Relaxed structures: P63/mmc Ru(0001) on Pnma PtSi(011)

12 cells of Ru(0001) on 2 of PtSi(011), with [11-20] along [100]; the film is strained by +3.9% and −1.0% in the plane and −0.5% along its normal. The learned potential PET-MAD placed the film on the substrate, for up to three pairs of terminations. DFT then relaxed up to 6 Å on each side of the interface, with the rest of the substrate held and the rest of the film rigid, and the same atoms of each slab alone.

The interface (Pt32Ru72Si32), relaxed in r2SCAN+rVV10:
136
Lattice="5.6106 0 0 0 13.8836 0 0 0 38.4" pbc="T T F"
Si 4.641 3.049 7.605
Si 3.775 6.523 7.61
Si 4.641 9.991 7.605
Si 3.775 13.465 7.61
Pt 2.801 1.65 8.418
Pt 5.607 5.12 8.422
Pt 2.801 8.592 8.418
Pt 5.607 12.062 8.422
Pt 5.565 1.035 8.656
Pt 2.845 4.506 8.652
Pt 5.565 7.977 8.656
Pt 2.845 11.448 8.652
Si 1.015 3.086 9.383
Si 1.785 6.557 9.387
Si 1.015 10.027 9.383
Si 1.785 13.499 9.387
Si 3.838 1.318 10.535
Si 4.578 4.788 10.538
Si 3.838 8.26 10.535
Si 4.578 11.73 10.538
Pt 2.805 3.368 11.405
Pt 5.609 6.839 11.408
Pt 2.805 10.31 11.405
Pt 5.609 13.781 11.408
Pt 0.022 2.785 11.669
Pt 2.782 6.256 11.667
Pt 0.022 9.727 11.669
Pt 2.782 13.198 11.667
Si 1.81 1.371 12.542
Si 0.995 4.842 12.542
Si 1.81 8.313 12.542
Si 0.995 11.784 12.542
Si 3.816 3.132 13.589
Si 4.615 6.633 13.605
Si 3.821 10.081 13.626
Si 4.604 13.53 13.617
Pt 5.579 1.72 14.427
Pt 2.823 5.208 14.391
Pt 5.576 8.673 14.526
Pt 2.834 12.131 14.473
Pt 2.774 1.127 14.725
Pt 0.014 4.646 14.735
Pt 2.774 8.071 14.705
Pt 0.024 11.568 14.79
Si 1.783 3.217 15.516
Si 1.782 10.136 15.61
Si 1.036 6.666 15.7
Si 1.023 13.622 15.7
Si 3.885 4.983 16.62
Si 4.657 1.485 16.701
Si 4.67 8.411 16.81
Si 3.806 11.928 16.783
Pt 0.075 3.592 17.394
Pt 2.77 0.087 17.535
Pt 2.844 7.003 17.465
Pt 2.893 2.905 17.557
Pt 2.811 9.838 17.731
Pt 5.577 10.548 17.652
Pt 0.044 6.33 17.918
Pt 5.563 13.471 17.884
Si 1.009 1.797 18.578
Si 2.274 4.935 18.619
Si 1.026 8.422 18.559
Si 1.733 11.931 18.556
Ru 5.354 3.051 20.322
Ru 4.056 5.392 20.343
Ru 4.039 0.705 20.367
Ru 2.618 3.043 20.36
Ru 2.619 7.7 20.358
Ru 5.407 7.666 20.45
Ru 1.239 10.018 20.359
Ru 4.056 10.011 20.37
Ru 5.38 12.27 20.424
Ru 1.238 0.589 20.468
Ru 1.024 5.405 20.454
Ru 2.742 12.315 20.537
Ru 1.19 2.312 22.411
Ru 4.011 2.299 22.406
Ru 2.606 4.608 22.442
Ru 2.657 9.255 22.41
Ru 5.415 9.258 22.449
Ru 2.679 0.019 22.513
Ru 5.36 4.589 22.472
Ru 3.982 6.913 22.461
Ru 1.224 6.963 22.453
Ru 4.065 11.519 22.519
Ru 1.223 11.573 22.49
Ru 5.383 13.866 22.455
Ru 1.204 0.747 24.556
Ru 4.036 0.769 24.584
Ru 2.612 3.049 24.557
Ru 5.406 3.053 24.557
Ru 1.207 5.364 24.551
Ru 4.001 5.368 24.562
Ru 2.62 7.695 24.567
Ru 5.407 7.682 24.552
Ru 1.22 9.988 24.554
Ru 4.024 9.989 24.584
Ru 2.631 12.314 24.576
Ru 5.423 12.321 24.579
Ru 2.614 0.009 26.68
Ru 5.419 0.009 26.68
Ru 1.211 2.323 26.68
Ru 4.017 2.323 26.68
Ru 2.614 4.637 26.68
Ru 5.419 4.637 26.68
Ru 1.211 6.95 26.68
Ru 4.017 6.95 26.68
Ru 2.614 9.264 26.68
Ru 5.419 9.264 26.68
Ru 1.211 11.578 26.68
Ru 4.017 11.578 26.68
Ru 1.211 0.758 28.818
Ru 4.016 0.758 28.818
Ru 2.614 3.072 28.818
Ru 5.419 3.072 28.818
Ru 1.211 5.386 28.818
Ru 4.016 5.386 28.818
Ru 2.614 7.7 28.818
Ru 5.419 7.7 28.818
Ru 1.211 10.014 28.818
Ru 4.016 10.014 28.818
Ru 2.614 12.328 28.818
Ru 5.419 12.328 28.818
Ru 2.614 0.017 30.855
Ru 5.419 0.017 30.855
Ru 1.211 2.331 30.855
Ru 4.017 2.331 30.855
Ru 2.614 4.645 30.855
Ru 5.419 4.645 30.855
Ru 1.211 6.959 30.855
Ru 4.017 6.959 30.855
Ru 2.614 9.273 30.855
Ru 5.419 9.273 30.855
Ru 1.211 11.587 30.855
Ru 4.017 11.587 30.855

The strained slab of P63/mmc Ru(0001) alone (Ru72), relaxed in r2SCAN+rVV10:
72
Lattice="5.6106 0 0 0 13.8836 0 0 0 24" pbc="T T F"
Ru 1.222 0.75 6.805
Ru 4.027 0.75 6.805
Ru 2.624 3.064 6.805
Ru 5.429 3.064 6.805
Ru 1.222 5.378 6.805
Ru 4.027 5.378 6.805
Ru 2.624 7.692 6.805
Ru 5.429 7.692 6.805
Ru 1.222 10.006 6.805
Ru 4.027 10.006 6.805
Ru 2.624 12.32 6.805
Ru 5.429 12.32 6.805
Ru 2.624 0.006 8.82
Ru 5.43 0.006 8.82
Ru 1.222 2.32 8.82
Ru 4.027 2.32 8.82
Ru 2.624 4.634 8.82
Ru 5.43 4.634 8.82
Ru 1.222 6.948 8.82
Ru 4.027 6.948 8.82
Ru 2.624 9.262 8.82
Ru 5.43 9.262 8.82
Ru 1.222 11.576 8.82
Ru 4.027 11.576 8.82
Ru 1.222 0.755 10.937
Ru 4.027 0.755 10.937
Ru 2.624 3.07 10.937
Ru 5.429 3.069 10.937
Ru 1.222 5.383 10.937
Ru 4.027 5.383 10.937
Ru 2.624 7.697 10.937
Ru 5.429 7.697 10.937
Ru 1.222 10.011 10.937
Ru 4.027 10.011 10.937
Ru 2.624 12.325 10.937
Ru 5.429 12.325 10.937
Ru 2.624 0.012 13.05
Ru 5.429 0.012 13.05
Ru 1.222 2.326 13.05
Ru 4.027 2.326 13.05
Ru 2.624 4.64 13.05
Ru 5.429 4.64 13.05
Ru 1.222 6.954 13.05
Ru 4.027 6.954 13.05
Ru 2.624 9.268 13.05
Ru 5.429 9.268 13.05
Ru 1.222 11.582 13.05
Ru 4.027 11.582 13.05
Ru 1.222 0.762 15.188
Ru 4.027 0.762 15.188
Ru 2.624 3.076 15.188
Ru 5.429 3.076 15.188
Ru 1.222 5.39 15.188
Ru 4.027 5.39 15.188
Ru 2.624 7.704 15.188
Ru 5.429 7.704 15.188
Ru 1.222 10.017 15.188
Ru 4.027 10.017 15.188
Ru 2.624 12.332 15.188
Ru 5.429 12.332 15.188
Ru 2.624 0.021 17.225
Ru 5.429 0.021 17.225
Ru 1.222 2.335 17.225
Ru 4.027 2.335 17.225
Ru 2.624 4.649 17.225
Ru 5.429 4.649 17.225
Ru 1.222 6.963 17.225
Ru 4.027 6.963 17.225
Ru 2.624 9.277 17.225
Ru 5.429 9.277 17.225
Ru 1.222 11.591 17.225
Ru 4.027 11.591 17.225
